Relaxed crystal structures

Y3Al3Mo2O12 (Ia-3d), relaxed in r2SCAN+U:
{"group": "Ia-3d", "cell": {"a": 12.374}, "sites": [["Y", "24c", 0.125, 0, 0.25], ["Mo", "16a", 0, 0, 0], ["Al", "24d", 0.375, 0, 0.25], ["O", "96h", 0.9684, 0.0585, 0.1585]]}

Ba2NiMoO6 (Fm-3m), relaxed in r2SCAN+U:
{"group": "Fm-3m", "cell": {"a": 8.068}, "sites": [["Ba", "8c", 0.25, 0.25, 0.25], ["Ni", "4b", 0.5, 0.5, 0.5], ["Mo", "4a", 0, 0, 0], ["O", "24e", 0.2387, 0, 0]]}

Li4MoO5 (C2/c), relaxed in r2SCAN+U:
{"group": "C2/c", "cell": {"a": 8.872, "b": 5.843, "c": 7.891, "beta": 98.67}, "sites": [["Li", "8f", 0.1136, 0.165, 0.4431], ["Li", "8f", 0.1974, 0.3277, 0.1489], ["Mo", "4e", 0, 0.6667, 0.25], ["O", "4e", 0, 0.3533, 0.25], ["O", "8f", 0.0937, 0.1758, 0.9347], ["O", "8f", 0.1853, 0.3364, 0.6551]]}

NaLi3MoO5 (P-1), relaxed in r2SCAN+U:
{"group": "P-1", "cell": {"a": 5.28, "b": 8.217, "c": 5.251, "alpha": 98.56, "beta": 103.3, "gamma": 110.8}, "sites": [["Na", "1b", 0, 0, 0.5], ["Na", "1c", 0, 0.5, 0], ["Li", "2i", 0.1826, 0.7466, 0.6461], ["Li", "2i", 0.5886, 0.6345, 0.3407], ["Li", "2i", 0.3656, 0.8977, 0.2289], ["Mo", "2i", 0.2482, 0.209, 0.0908], ["O", "2i", 0.1664, 0.9574, 0.8948], ["O", "2i", 0.2144, 0.3908, 0.3129], ["O", "2i", 0.5816, 0.3102, 0.0213], ["O", "2i", 0.0447, 0.2463, 0.7742], ["O", "2i", 0.428, 0.1532, 0.4105]]}

Li3MoO4 (I-42m), relaxed in r2SCAN+U:
{"group": "I-42m", "cell": {"a": 8.083, "c": 8.831}, "sites": [["Li", "8i", 0.3611, 0.3611, 0.0906], ["Li", "16j", 0.3829, 0.1106, 0.3795], ["Mo", "8i", 0.1218, 0.1218, 0.1592], ["O", "8i", 0.1204, 0.1204, 0.902], ["O", "8i", 0.1231, 0.1231, 0.3655], ["O", "16j", 0.355, 0.12, 0.1285]]}
